Relaxed structures from a DFT study of an O vacancy holding one H in amorphous In-Ga-Zn oxide (In:Ga:Zn = 2:1:3)

They can include metastable forms and reference structures, such as a clean host or a free molecule. Learned potentials proposed many of the starting structures, and made any amorphous part.

A periodic cell (Ga12HIn24O89Zn36, charge +1), relaxed in r2SCAN:
162
Lattice="12.7144 0 0 0 12.7144 0 0 0 12.7144" pbc="T T T"
O 1.754 3.255 0.121
Zn 10.182 11.002 0.129
O 12.139 11.233 0.362
O 9.127 0.037 0.611
Zn 7.753 9.185 0.582
O 11.845 1.507 0.672
Zn 12.611 9.277 0.679
O 5.849 0.297 1.04
Zn 9.919 1.862 1.018
Zn 5.252 11.194 0.95
In 3.451 4.183 1.118
O 2.294 5.964 1.121
Zn 4.618 7.387 1.137
Zn 10.088 7.435 1.139
O 1.767 9.266 1.075
Ga 0.136 12.707 1.237
O 1.918 0.514 1.261
O 6.563 7.807 1.319
O 9.644 9.423 1.259
Zn 0.234 2.982 1.377
O 11.726 4.555 1.423
In 7.133 5.784 1.429
Ga 0.41 5.965 1.509
O 12.037 7.571 1.571
O 7.103 10.639 1.734
O 5.067 5.488 1.823
O 9.028 5.994 2.171
In 7.584 12.694 2.17
O 4.276 10.476 2.502
Zn 2.504 1.432 2.943
O 9.768 2.34 2.922
O 6.969 1.813 3.041
O 3.643 3.268 2.986
In 2.568 9.273 2.955
O 12.284 12.479 2.976
O 0.99 2.728 3.133
In 10.441 4.467 3.099
O 4.351 7.877 3.081
In 6.086 9.2 3.062
O 0.558 5.645 3.389
In 9.268 10.064 3.377
Zn 10.683 0.72 3.477
Ga 4.876 6.146 3.59
Zn 12.044 7.895 3.58
O 7.967 8.518 3.645
O 9.107 12.158 3.569
Zn 5.194 2.229 3.861
O 3.937 0.799 4.04
In 2.133 4.444 3.958
O 1.152 8.313 4.062
Ga 8.084 2.61 4.223
O 6.558 5.936 4.226
O 10.741 6.397 4.191
In 8.579 6.674 4.335
O 10.924 9.3 4.371
In 4.203 11.549 4.448
O 8.715 4.358 4.49
O 6.163 10.723 4.464
O 2.193 10.831 4.479
Zn 0.01 2.535 4.811
O 3.672 5.578 4.805
In 0.405 11.956 4.8
O 11.286 3.721 4.967
O 11.163 0.351 5.392
O 1.182 1.125 5.378
O 6.335 2.915 5.417
H 8.828 1.806 5.46
In 12.234 5.66 5.512
O 1.124 4.249 5.827
O 8.712 10.41 5.835
Zn 6.371 4.833 5.932
In 9.18 12.427 5.878
In 1.479 9.037 5.979
Zn 3.867 6.89 6.219
Ga 6.791 10.744 6.195
O 8.865 7.387 6.318
In 10.196 8.984 6.313
O 0.023 10.602 6.297
In 9.637 4.055 6.413
O 3.534 8.753 6.367
O 0.154 7.355 6.524
O 4.657 11.297 6.51
O 7.204 12.559 6.497
Zn 6.457 1.587 6.837
Ga 1.841 1.58 7.006
Zn 11.509 1.078 7.126
O 5.527 6.266 7.071
O 7.901 4.916 7.229
O 3.042 2.94 7.329
Ga 2.052 4.462 7.4
O 11.101 5.183 7.396
O 6.417 9.316 7.367
O 2.781 6.114 7.716
In 7.282 7.335 7.728
Ga 4.585 9.527 7.74
O 10.378 2.657 7.819
Ga 4.099 12.346 7.893
O 9.947 12.707 7.909
O 2.332 0.09 7.967
O 0.266 1.866 8.032
Ga 12.574 10.37 8.101
O 1.228 9.149 8.246
O 10.864 9.615 8.193
O 5.07 1.16 8.286
O 7.625 2.093 8.519
In 0.712 6.952 8.499
Zn 11.927 3.639 8.644
Ga 9.324 1.526 8.812
Zn 7.27 4.061 8.831
O 0.856 4.741 8.814
Zn 10.068 5.965 8.814
O 4.409 10.954 9.022
Zn 3.977 2.651 9.094
In 4.45 6.123 9.065
O 8.929 7.55 9.197
O 4.202 8.347 9.221
Zn 1.065 0.633 9.427
O 5.378 4.045 9.379
O 12.415 11.657 9.376
Zn 6.428 0.906 9.631
O 11.61 6.945 9.643
Zn 10.438 11.793 9.579
O 6.313 6.864 9.707
Zn 2.464 9.105 9.772
O 8.771 4.753 10.024
O 2.361 2.372 10.146
In 10.47 8.714 10.099
O 7.398 12.163 10.308
O 1.676 7.391 10.369
O 10.038 0.983 10.461
O 11.978 3.463 10.7
Zn 7.675 10.412 10.657
In 1.384 4.152 10.845
Zn 4.048 11.496 10.807
O 3.405 5.166 10.853
In 7.994 6.628 10.927
Zn 5.399 8.511 10.888
O 9.694 10.562 10.902
O 2.24 10.572 11.022
Zn 0.366 11.082 11.231
O 0.629 0.478 11.3
Zn 5.207 4.397 11.315
Zn 12.673 7.357 11.303
O 4.249 0.599 11.377
Zn 11.712 1.632 11.364
O 7.018 1.922 11.397
O 7.366 8.75 11.43
O 12.091 9.16 11.45
Zn 8.042 3.599 11.522
Zn 8.438 0.474 11.582
Zn 2.568 6.594 11.926
O 4.919 10.283 12.032
In 2.41 1.364 12.064
In 10.92 4.804 12.058
O 9.831 6.677 12.059
O 6.887 5.159 12.156
O 0.21 5.683 12.162
O 4.032 7.809 12.154
Ga 5.534 1.458 12.429
Zn 3.102 9.577 12.51
O 4.693 3.064 12.637
O 9.527 3.378 12.66

A periodic cell (Ga12HIn24O89Zn36, charge +1), relaxed in HSE06:
162
Lattice="12.7144 0 0 0 12.7144 0 0 0 12.7144" pbc="T T T"
O 1.768 3.252 0.112
Zn 10.191 10.989 0.109
O 12.143 11.235 0.359
O 9.132 0.036 0.602
Zn 7.736 9.188 0.585
O 11.857 1.507 0.672
Zn 12.62 9.273 0.679
O 5.887 0.3 1.015
Zn 9.934 1.86 1.03
Zn 5.259 11.207 0.958
In 3.458 4.181 1.118
O 2.29 5.94 1.128
Zn 10.095 7.42 1.129
O 1.768 9.276 1.098
O 1.904 0.524 1.248
Zn 4.615 7.389 1.155
O 9.637 9.417 1.246
Ga 0.131 12.705 1.244
O 6.557 7.813 1.334
Zn 0.248 2.982 1.374
O 11.726 4.553 1.449
In 7.131 5.804 1.422
Ga 0.41 5.966 1.524
O 12.035 7.568 1.584
O 5.079 5.495 1.83
O 7.107 10.641 1.752
O 9.014 5.988 2.179
In 7.6 12.694 2.155
O 4.283 10.473 2.5
Zn 2.519 1.447 2.92
O 9.783 2.332 2.927
O 6.987 1.795 3.04
O 3.65 3.294 2.985
In 2.571 9.296 2.964
O 12.293 12.48 2.984
O 1.02 2.752 3.127
In 10.435 4.465 3.112
O 4.357 7.888 3.095
In 6.086 9.206 3.07
In 9.262 10.052 3.34
O 0.572 5.662 3.401
Zn 10.671 0.692 3.499
Ga 4.888 6.158 3.592
Zn 12.036 7.9 3.597
O 7.967 8.521 3.647
O 9.098 12.128 3.561
Zn 5.205 2.232 3.852
O 3.949 0.8 4.011
In 2.148 4.47 3.955
O 1.136 8.37 4.063
Ga 8.084 2.604 4.223
O 6.564 5.947 4.232
O 10.735 6.388 4.211
In 8.574 6.676 4.33
O 10.875 9.287 4.389
O 2.215 10.858 4.449
In 4.207 11.562 4.439
O 8.723 4.348 4.486
O 6.13 10.698 4.482
Zn 0.045 2.563 4.795
O 3.675 5.602 4.797
In 0.427 11.953 4.79
O 11.294 3.722 4.964
O 11.141 0.308 5.4
O 1.16 1.118 5.387
O 6.342 2.915 5.404
H 8.842 1.81 5.464
In 12.238 5.644 5.512
O 1.139 4.243 5.816
Zn 6.401 4.842 5.925
O 8.662 10.421 5.867
In 9.164 12.411 5.882
In 1.487 9.009 5.991
Zn 3.878 6.882 6.244
Ga 6.747 10.765 6.208
O 8.813 7.388 6.318
In 10.103 8.992 6.302
O 0.094 10.608 6.289
In 9.647 4.045 6.402
O 3.525 8.749 6.4
O 0.266 7.277 6.519
O 4.66 11.318 6.506
O 7.197 12.575 6.476
Zn 6.461 1.598 6.838
Ga 1.83 1.581 7.003
Zn 11.495 1.073 7.112
O 5.548 6.272 7.086
O 7.92 4.883 7.212
O 3.028 2.935 7.327
Ga 2.054 4.463 7.394
O 11.092 5.182 7.386
O 6.4 9.338 7.398
O 2.815 6.085 7.741
In 7.258 7.367 7.745
O 10.38 2.656 7.81
Ga 4.572 9.522 7.767
Ga 4.097 12.352 7.89
O 9.929 12.711 7.904
O 2.337 0.103 7.962
O 0.255 1.856 8.022
O 10.868 9.594 8.137
Ga 12.57 10.357 8.074
O 5.072 1.156 8.293
O 1.204 9.124 8.253
O 7.63 2.095 8.518
In 0.72 6.936 8.509
Zn 11.934 3.634 8.641
Ga 9.325 1.533 8.801
Zn 7.269 4.069 8.822
O 0.863 4.737 8.811
Zn 10.05 5.969 8.803
O 4.372 10.957 9.017
Zn 3.974 2.654 9.081
In 4.466 6.119 9.075
O 8.925 7.572 9.199
O 4.199 8.341 9.243
Zn 1.058 0.624 9.409
O 5.375 4.053 9.383
O 12.408 11.627 9.361
Zn 6.447 0.91 9.626
O 11.602 6.957 9.615
Zn 10.444 11.82 9.577
O 6.32 6.865 9.711
Zn 2.445 9.087 9.776
O 8.752 4.768 10.014
In 10.49 8.73 10.05
O 2.362 2.38 10.15
O 7.384 12.159 10.328
O 10.034 0.988 10.449
O 1.653 7.376 10.379
Zn 7.699 10.403 10.633
O 11.99 3.475 10.703
In 1.394 4.149 10.841
Zn 4.038 11.492 10.813
O 3.406 5.168 10.859
In 8.005 6.634 10.92
Zn 5.387 8.513 10.917
O 9.704 10.553 10.87
O 2.231 10.557 11.026
Zn 0.363 11.078 11.224
O 0.619 0.479 11.275
Zn 5.215 4.399 11.319
Zn 12.641 7.336 11.29
O 4.221 0.597 11.413
Zn 11.707 1.645 11.365
O 7.008 1.939 11.393
O 7.36 8.751 11.432
Zn 8.052 3.616 11.533
O 12.063 9.144 11.459
Zn 8.428 0.492 11.58
Zn 2.568 6.59 11.93
O 4.906 10.29 12.045
In 2.382 1.362 12.053
In 10.938 4.79 12.083
O 9.827 6.63 12.07
O 6.903 5.177 12.162
O 0.206 5.676 12.177
O 4.017 7.815 12.179
Ga 5.525 1.466 12.424
Zn 3.092 9.584 12.52
O 9.559 3.348 12.627
O 4.719 3.083 12.658

A periodic cell (Ga12In24O90Zn36), relaxed in r2SCAN:
162
Lattice="12.7144 0 0 0 12.7144 0 0 0 12.7144" pbc="T T T"
O 1.752 3.248 0.105
Zn 10.177 10.998 0.117
O 12.141 11.225 0.326
O 9.129 0.022 0.602
O 11.842 1.496 0.646
Zn 7.76 9.181 0.576
Zn 12.61 9.267 0.642
Zn 5.258 11.178 0.931
O 5.868 0.274 0.99
Zn 9.918 1.855 0.988
O 1.769 9.268 1.041
In 3.45 4.176 1.1
O 2.296 5.961 1.089
Zn 4.618 7.382 1.111
Zn 10.086 7.441 1.114
O 1.898 0.501 1.246
Ga 0.118 12.696 1.229
O 6.558 7.806 1.304
O 9.646 9.427 1.25
Zn 0.222 2.976 1.352
O 11.711 4.546 1.381
In 7.133 5.786 1.417
Ga 0.404 5.956 1.465
O 12.039 7.567 1.533
O 7.098 10.63 1.726
O 5.068 5.478 1.807
O 9.035 6.009 2.123
In 7.579 12.696 2.157
O 4.279 10.465 2.484
Zn 2.474 1.42 2.938
O 9.744 2.334 2.881
In 2.565 9.266 2.924
O 6.928 1.814 2.997
O 3.605 3.269 2.968
O 4.343 7.871 3.049
O 12.249 12.472 2.957
O 0.964 2.716 3.109
In 10.438 4.464 3.069
In 6.095 9.183 3.053
O 0.532 5.639 3.337
In 9.277 10.079 3.394
Zn 10.66 0.736 3.507
Ga 4.86 6.141 3.572
Zn 12.059 7.852 3.557
O 7.985 8.512 3.628
O 9.09 12.173 3.559
Zn 5.152 2.245 3.861
In 2.093 4.447 3.934
O 3.939 0.772 3.974
O 1.168 8.28 4.032
Ga 8.053 2.654 4.136
O 6.538 5.982 4.224
O 10.743 6.394 4.158
In 8.586 6.658 4.335
O 10.952 9.288 4.337
O 8.705 4.395 4.412
O 2.168 10.819 4.434
In 4.19 11.531 4.429
O 6.156 10.702 4.463
Zn 0 2.49 4.796
O 3.642 5.579 4.773
In 0.383 11.943 4.782
O 11.282 3.683 4.919
O 1.231 1.106 5.324
O 11.216 0.323 5.396
O 6.222 2.971 5.36
In 12.157 5.615 5.531
O 8.733 1.91 5.693
O 1.099 4.251 5.806
O 8.761 10.444 5.781
Zn 6.359 4.834 5.917
In 1.469 9.012 5.946
In 9.142 12.518 5.895
Zn 3.858 6.87 6.198
Ga 6.848 10.697 6.168
O 8.87 7.422 6.301
O 3.518 8.726 6.336
In 10.225 9.002 6.284
O 0.019 10.57 6.279
In 9.585 3.818 6.374
O 0.123 7.332 6.498
O 4.565 11.247 6.483
O 7.158 12.466 6.614
Zn 6.686 1.629 6.727
Ga 1.872 1.551 6.964
Zn 11.517 1.048 7.146
O 5.518 6.26 7.061
O 7.916 4.896 7.193
O 3.044 2.938 7.295
O 11.023 5.103 7.327
O 6.411 9.285 7.319
Ga 2.041 4.446 7.371
O 2.772 6.098 7.698
In 7.28 7.321 7.698
Ga 4.577 9.547 7.688
O 10.45 2.617 7.93
Ga 4.164 12.367 7.859
O 9.955 12.675 7.926
O 2.381 0.088 7.958
O 0.31 1.842 7.991
Ga 12.576 10.351 8.086
O 5.108 1.187 8.24
O 1.227 9.124 8.219
O 10.869 9.593 8.187
O 7.663 2.088 8.548
In 0.708 6.941 8.468
Zn 11.936 3.639 8.643
Zn 10.026 5.948 8.709
Ga 9.35 1.492 8.844
Zn 7.273 4.052 8.797
O 0.848 4.731 8.79
Zn 4.002 2.637 9.045
In 4.446 6.122 9.043
O 4.502 10.976 8.997
O 8.918 7.531 9.168
O 4.199 8.36 9.178
Zn 1.108 0.642 9.399
O 5.382 4.057 9.359
O 12.431 11.643 9.353
Zn 6.454 0.855 9.552
O 11.597 6.905 9.596
Zn 10.452 11.754 9.578
O 6.301 6.878 9.695
Zn 2.464 9.088 9.743
O 8.759 4.751 10.01
O 2.387 2.373 10.129
In 10.464 8.672 10.085
O 1.676 7.376 10.338
O 7.387 12.144 10.325
O 10.048 0.93 10.493
Zn 7.681 10.393 10.648
O 11.998 3.45 10.703
In 1.395 4.14 10.824
O 3.404 5.162 10.833
Zn 4.067 11.486 10.767
In 7.991 6.616 10.904
Zn 5.401 8.507 10.854
O 9.696 10.523 10.891
O 2.253 10.562 10.981
Zn 0.381 11.082 11.202
O 0.643 0.472 11.264
Zn 11.72 1.613 11.344
Zn 5.206 4.385 11.293
Zn 12.667 7.338 11.26
O 4.231 0.577 11.379
O 7.014 1.915 11.374
O 7.371 8.734 11.424
O 12.104 9.145 11.409
Zn 8.028 3.589 11.493
Zn 8.418 0.47 11.587
Zn 2.565 6.59 11.901
In 10.91 4.8 12.02
O 9.847 6.696 12.016
O 4.922 10.27 12.008
In 2.407 1.356 12.054
O 6.882 5.157 12.143
O 0.212 5.676 12.134
O 4.035 7.801 12.124
Ga 5.531 1.446 12.394
Zn 3.108 9.574 12.479
O 4.691 3.055 12.618
O 9.521 3.369 12.623

A periodic cell (Ga12HIn24O89Zn36, charge -1), relaxed in r2SCAN:
162
Lattice="12.7144 0 0 0 12.7144 0 0 0 12.7144" pbc="T T T"
O 1.753 3.253 0.107
Zn 10.178 11.029 0.12
O 12.15 11.227 0.337
O 9.106 0.014 0.588
O 11.86 1.497 0.628
Zn 12.633 9.279 0.649
Zn 7.806 9.027 0.698
Zn 9.933 1.843 0.87
Zn 5.285 11.165 0.933
O 5.867 0.274 1.022
Zn 4.935 7.313 1.034
O 1.792 9.283 1.042
In 3.459 4.173 1.125
O 2.262 5.943 1.132
Zn 10.13 7.444 1.11
Ga 0.117 12.703 1.239
O 1.893 0.506 1.278
Zn 0.223 2.982 1.343
O 11.752 4.573 1.339
O 9.701 9.45 1.268
In 7.254 5.316 1.546
Ga 0.41 5.967 1.476
O 6.787 7.561 1.465
O 12.082 7.589 1.559
O 7.112 10.579 1.734
O 5.027 5.468 1.819
O 9.197 6.117 2.196
In 7.558 12.685 2.192
O 4.297 10.484 2.498
O 9.771 2.435 2.732
In 2.612 9.215 2.913
Zn 2.483 1.446 2.951
O 3.59 3.26 2.998
O 4.421 7.909 3.021
O 12.19 12.505 2.953
O 0.949 2.726 3.109
Ga 7.977 3.207 3.063
In 10.586 4.625 3.098
In 6.133 9.198 3.118
O 6.97 1.693 3.286
In 9.344 10.121 3.346
O 0.446 5.598 3.363
Zn 10.602 0.816 3.485
Ga 4.889 6.169 3.555
Zn 12.064 7.872 3.607
O 9.091 12.197 3.571
O 8.02 8.627 3.777
In 2.082 4.471 3.933
O 3.918 0.788 4.021
Zn 5.158 2.255 3.972
O 1.193 8.258 4.031
O 10.776 6.474 4.313
In 8.573 6.692 4.321
O 8.728 4.4 4.395
O 6.507 6.068 4.374
O 10.971 9.362 4.385
O 2.133 10.809 4.403
In 4.152 11.54 4.409
O 6.171 10.804 4.483
O 3.611 5.646 4.731
Zn 12.702 2.48 4.784
In 0.336 11.938 4.761
O 11.269 3.674 4.925
O 1.197 1.091 5.332
O 11.172 0.385 5.375
O 5.868 3.037 5.595
In 12.175 5.609 5.62
H 8.793 1.798 5.767
O 1.114 4.229 5.822
In 1.479 9.028 5.941
O 8.73 10.586 5.882
In 9.055 12.653 5.897
Zn 6.325 4.851 5.964
Zn 3.869 6.849 6.212
Ga 6.832 10.726 6.191
In 9.521 3.807 6.293
O 8.833 7.453 6.328
O 3.517 8.707 6.346
In 10.137 9.068 6.296
O 0.038 10.595 6.296
O 0.233 7.305 6.524
O 4.478 11.225 6.469
Zn 6.364 1.685 6.752
O 7.061 12.505 6.847
Ga 1.816 1.552 6.973
Zn 11.487 1.034 7.15
O 5.515 6.294 7.136
O 7.9 4.83 7.204
O 3.021 2.888 7.347
O 10.978 5.081 7.331
O 6.402 9.317 7.332
Ga 2.063 4.423 7.389
O 2.805 6.067 7.724
In 7.268 7.345 7.739
Ga 4.565 9.537 7.692
Ga 4.011 12.328 7.834
O 10.389 2.622 7.864
O 9.918 12.685 7.932
O 2.253 0.045 7.952
O 0.258 1.856 8.005
Ga 12.572 10.357 8.098
O 5.032 1.094 8.231
O 1.235 9.147 8.242
O 10.861 9.596 8.194
O 7.611 1.994 8.537
In 0.766 6.943 8.495
Zn 11.904 3.652 8.613
Zn 9.999 5.938 8.72
Zn 7.265 3.966 8.813
O 0.849 4.728 8.783
Zn 6.651 0.192 8.88
Ga 9.331 1.521 8.858
O 4.547 11.008 8.986
Zn 4.045 2.581 9.09
In 4.46 6.111 9.086
O 8.909 7.535 9.203
O 4.196 8.382 9.19
Zn 1.082 0.686 9.431
O 5.376 4.038 9.377
O 12.409 11.647 9.369
O 11.623 6.9 9.581
Zn 10.431 11.744 9.575
O 6.295 6.919 9.738
Zn 2.468 9.107 9.766
O 8.751 4.758 9.989
O 2.394 2.349 10.138
In 10.484 8.645 10.105
O 7.367 12.051 10.346
O 1.733 7.38 10.365
O 10.041 0.925 10.486
O 12.02 3.441 10.655
In 1.417 4.137 10.815
Zn 7.721 10.324 10.761
Zn 4.101 11.487 10.77
O 3.416 5.165 10.869
Zn 5.41 8.502 10.861
O 9.72 10.503 10.909
In 7.985 6.606 10.958
O 2.28 10.573 11.003
Zn 0.398 11.092 11.207
O 0.649 0.473 11.287
Zn 11.722 1.625 11.329
Zn 5.223 4.356 11.324
Zn 12.708 7.353 11.253
O 4.215 0.541 11.442
O 12.141 9.152 11.407
Zn 8.363 0.491 11.55
Zn 8.044 3.617 11.51
O 7.379 8.681 11.532
O 7.106 1.956 11.571
In 10.963 4.836 11.968
Zn 2.599 6.59 11.969
O 9.907 6.738 11.98
O 4.955 10.259 12.003
In 2.423 1.363 12.088
O 6.878 5.16 12.138
O 0.251 5.68 12.089
O 4.083 7.792 12.179
Ga 5.558 1.426 12.371
O 9.619 3.38 12.521
Zn 3.147 9.562 12.496
O 4.64 3.01 12.61

A periodic cell (Ga12HIn24O89Zn36, charge -1), relaxed in HSE06:
162
Lattice="12.7144 0 0 0 12.7144 0 0 0 12.7144" pbc="T T T"
O 1.765 3.248 0.097
Zn 10.184 11.014 0.096
O 12.152 11.228 0.333
O 9.106 0.008 0.571
O 11.874 1.494 0.626
Zn 12.644 9.274 0.645
Zn 7.782 9.021 0.694
Zn 9.949 1.827 0.887
Zn 5.291 11.173 0.941
O 5.898 0.273 1.002
In 3.463 4.171 1.126
O 2.258 5.92 1.127
Zn 4.929 7.313 1.057
Zn 10.14 7.426 1.101
O 1.793 9.289 1.069
O 9.69 9.438 1.246
Ga 0.114 12.698 1.243
O 1.883 0.514 1.265
Zn 0.236 2.981 1.343
O 11.757 4.574 1.372
Ga 0.415 5.969 1.495
O 6.785 7.556 1.477
In 7.253 5.323 1.552
O 12.085 7.585 1.569
O 7.115 10.575 1.747
O 5.024 5.471 1.829
O 9.2 6.123 2.22
In 7.572 12.687 2.175
O 4.303 10.485 2.502
O 9.78 2.421 2.739
Zn 2.499 1.459 2.93
In 2.616 9.242 2.926
O 3.593 3.282 2.996
O 4.429 7.925 3.039
O 12.205 12.504 2.959
O 0.977 2.748 3.103
Ga 7.994 3.205 3.052
In 10.577 4.635 3.113
In 6.135 9.206 3.129
O 6.982 1.696 3.252
In 9.334 10.105 3.297
O 0.477 5.619 3.378
Zn 10.59 0.781 3.507
O 9.083 12.161 3.549
Ga 4.899 6.181 3.557
Zn 12.055 7.882 3.621
O 8.019 8.63 3.781
In 2.102 4.491 3.936
O 3.929 0.79 3.999
Zn 5.172 2.255 3.963
O 1.177 8.318 4.035
O 10.78 6.469 4.336
In 8.568 6.694 4.316
O 8.74 4.391 4.394
O 6.516 6.064 4.368
O 10.919 9.356 4.394
O 2.16 10.84 4.381
In 4.161 11.555 4.404
O 6.149 10.79 4.493
O 3.616 5.673 4.727
Zn 0.022 2.515 4.768
In 0.362 11.944 4.754
O 11.28 3.684 4.921
O 1.182 1.095 5.338
O 11.162 0.338 5.378
O 5.859 3.036 5.594
In 12.187 5.603 5.621
H 8.791 1.756 5.736
O 1.13 4.226 5.815
O 8.668 10.602 5.923
In 9.043 12.637 5.909
Zn 6.347 4.85 5.957
In 1.485 9.004 5.955
Zn 3.878 6.846 6.235
Ga 6.764 10.757 6.216
In 9.54 3.827 6.287
O 8.787 7.45 6.328
In 10.041 9.082 6.271
O 0.11 10.603 6.283
O 3.509 8.71 6.378
O 0.332 7.24 6.521
O 4.516 11.243 6.467
Zn 6.358 1.696 6.761
O 7.049 12.523 6.86
Ga 1.81 1.56 6.968
Zn 11.477 1.037 7.126
O 5.537 6.3 7.145
O 7.915 4.798 7.189
O 3.01 2.889 7.349
O 10.986 5.088 7.33
Ga 2.067 4.429 7.387
O 6.383 9.335 7.37
O 2.835 6.046 7.745
Ga 4.548 9.523 7.725
O 10.39 2.628 7.839
In 7.249 7.377 7.757
Ga 4.009 12.326 7.831
O 2.259 0.059 7.934
O 9.91 12.697 7.928
O 0.25 1.852 7.993
O 10.863 9.581 8.124
Ga 12.566 10.348 8.065
O 5.026 1.083 8.248
O 1.211 9.126 8.248
O 7.618 2.003 8.539
In 0.775 6.931 8.507
Zn 11.915 3.647 8.607
Zn 9.989 5.937 8.724
Ga 9.336 1.536 8.84
Zn 7.268 3.976 8.811
O 0.86 4.73 8.783
Zn 6.671 0.216 8.883
O 4.45 10.986 8.987
Zn 4.042 2.585 9.084
In 4.479 6.1 9.09
O 8.909 7.555 9.207
O 4.19 8.359 9.214
Zn 1.086 0.69 9.413
O 5.376 4.044 9.381
O 12.403 11.615 9.355
O 11.616 6.921 9.553
Zn 10.442 11.783 9.576
O 6.306 6.913 9.742
Zn 2.451 9.094 9.769
O 8.736 4.768 9.983
In 10.505 8.676 10.037
O 2.391 2.353 10.141
O 1.702 7.374 10.379
O 7.343 12.046 10.354
O 10.033 0.937 10.469
O 12.031 3.451 10.652
Zn 7.741 10.318 10.739
In 1.424 4.135 10.815
Zn 4.085 11.484 10.788
O 3.416 5.165 10.866
Zn 5.402 8.489 10.885
O 9.727 10.502 10.87
In 7.999 6.608 10.956
O 2.265 10.553 11.018
Zn 12.666 7.328 11.243
Zn 0.392 11.089 11.199
O 0.639 0.475 11.261
Zn 11.713 1.64 11.33
Zn 5.235 4.361 11.329
O 12.104 9.132 11.417
O 4.192 0.542 11.474
Zn 8.346 0.506 11.539
Zn 8.058 3.629 11.537
O 7.375 8.681 11.525
O 7.092 1.973 11.566
In 10.98 4.811 12.001
Zn 2.6 6.585 11.965
O 9.901 6.669 12
O 4.942 10.262 12.017
In 2.397 1.359 12.077
O 6.896 5.173 12.146
O 0.243 5.666 12.099
O 4.075 7.791 12.202
Ga 5.55 1.436 12.373
O 9.658 3.333 12.487
Zn 3.138 9.557 12.507
O 4.658 3.028 12.625

A periodic cell (Ga12HIn24O89Zn36, charge +1), relaxed in r2SCAN:
162
Lattice="12.7144 0 0 0 12.7144 0 0 0 12.7144" pbc="T T T"
O 1.686 3.261 0.089
Zn 10.182 10.944 0.172
O 12.14 11.225 0.381
Zn 7.826 8.969 0.638
O 11.806 1.474 0.677
Zn 12.603 9.252 0.693
O 9.111 12.672 0.659
Zn 5.301 11.25 0.881
Zn 9.879 1.799 1.01
Zn 4.858 7.402 1.037
In 3.361 4.249 1.061
O 2.157 5.985 1.099
O 1.759 9.356 1.111
O 5.974 0.349 1.222
Zn 10.034 7.292 1.188
O 1.893 0.575 1.299
O 9.693 9.339 1.297
Ga 0.137 12.703 1.253
Zn 0.193 2.958 1.357
O 11.668 4.52 1.409
Ga 0.306 5.939 1.438
O 6.734 7.553 1.402
In 7.037 5.303 1.61
O 11.994 7.556 1.562
O 7.084 10.523 1.591
O 4.894 5.558 1.79
O 8.993 5.862 2.205
In 7.661 12.428 2.306
O 6.687 3.354 2.462
O 4.328 10.562 2.461
O 9.665 2.313 2.912
Zn 2.467 1.545 2.963
O 3.472 3.419 2.961
O 4.418 7.974 3.049
In 6.152 9.216 3.043
In 2.643 9.341 2.961
O 12.292 12.521 3.004
O 0.905 2.809 3.139
In 10.438 4.454 3.134
O 0.405 5.749 3.375
In 9.476 9.88 3.429
Zn 10.65 0.713 3.489
Zn 5.142 2.576 3.62
Ga 4.811 6.219 3.553
Zn 12.203 7.75 3.598
O 9.281 11.956 3.593
H 7.476 1.109 3.668
O 7.998 8.508 3.692
Ga 7.843 2.777 3.76
O 4.076 0.972 3.856
In 2.013 4.601 3.93
O 1.293 8.314 4.11
O 6.479 5.917 4.237
O 10.668 6.361 4.247
In 8.511 6.612 4.316
O 6.318 10.866 4.33
In 4.305 11.716 4.312
O 2.284 10.935 4.444
O 8.686 4.263 4.54
O 11.099 9.167 4.458
Zn 12.711 2.554 4.83
O 3.588 5.689 4.773
In 0.489 12.003 4.782
O 11.242 3.688 5.01
O 6.388 2.832 5.285
O 11.15 0.418 5.412
O 1.237 1.183 5.351
In 12.104 5.651 5.616
O 1.071 4.339 5.83
Zn 6.364 4.785 5.9
O 8.776 10.219 5.89
In 1.482 9.083 6.002
In 9.365 12.162 5.952
Ga 6.814 10.76 6.123
Zn 3.867 6.927 6.228
O 8.844 7.252 6.34
O 0.112 10.709 6.334
In 9.562 4.007 6.442
In 10.299 8.742 6.361
O 3.539 8.801 6.393
O 4.791 11.435 6.365
O 7.397 12.549 6.442
O 12.653 7.444 6.552
Zn 6.522 1.53 6.755
Ga 1.851 1.611 7.006
O 5.495 6.239 7.085
Zn 11.531 1.058 7.172
O 7.818 4.824 7.246
O 3.031 2.992 7.313
O 6.402 9.308 7.288
Ga 2.029 4.506 7.391
O 11.021 5.128 7.457
O 2.737 6.167 7.72
In 7.26 7.312 7.745
O 10.338 2.589 7.806
Ga 4.607 9.486 7.767
Ga 4.132 12.359 7.785
O 2.37 0.119 7.941
O 0.285 1.869 8.043
O 10.02 12.635 7.962
Ga 12.569 10.375 8.118
O 5.107 1.159 8.238
O 1.221 9.132 8.241
O 10.888 9.575 8.204
O 7.625 2.033 8.524
In 0.662 6.972 8.503
Zn 11.894 3.614 8.644
Ga 9.315 1.447 8.829
O 0.825 4.75 8.803
Zn 7.24 3.999 8.87
Zn 10.009 5.924 8.889
O 4.403 10.969 8.929
Zn 3.984 2.633 9.052
In 4.427 6.1 9.079
O 8.883 7.521 9.238
O 4.196 8.343 9.242
Zn 1.121 0.641 9.447
O 5.348 4.024 9.401
O 12.439 11.649 9.409
O 11.572 6.928 9.646
Zn 6.407 0.88 9.652
O 6.285 6.84 9.726
Zn 10.469 11.762 9.669
Zn 2.444 9.08 9.787
O 2.394 2.347 10.144
O 8.737 4.72 10.054
In 10.435 8.691 10.115
O 7.366 12.126 10.345
O 1.645 7.381 10.382
O 10.015 0.931 10.496
O 11.956 3.409 10.667
Zn 7.645 10.384 10.75
Zn 4.055 11.483 10.739
In 1.356 4.137 10.824
O 3.374 5.167 10.892
Zn 5.387 8.508 10.897
O 9.671 10.524 10.948
In 7.928 6.578 11.004
O 2.256 10.565 11.007
O 0.666 0.478 11.32
Zn 5.159 4.334 11.344
Zn 12.632 7.339 11.311
Zn 0.386 11.079 11.261
Zn 11.716 1.591 11.371
O 6.976 1.874 11.43
O 4.286 0.504 11.537
O 7.341 8.698 11.473
O 12.083 9.152 11.456
Zn 8.405 0.427 11.634
Zn 7.989 3.554 11.552
In 10.861 4.745 12.022
Zn 2.549 6.628 11.953
O 4.926 10.296 11.996
In 2.456 1.384 12.096
O 0.119 5.639 12.114
O 9.801 6.629 12.065
O 6.824 5.063 12.193
O 4.011 7.844 12.176
Zn 3.106 9.617 12.54
Ga 5.557 1.448 12.56
O 4.551 2.98 12.64
O 9.51 3.291 12.623
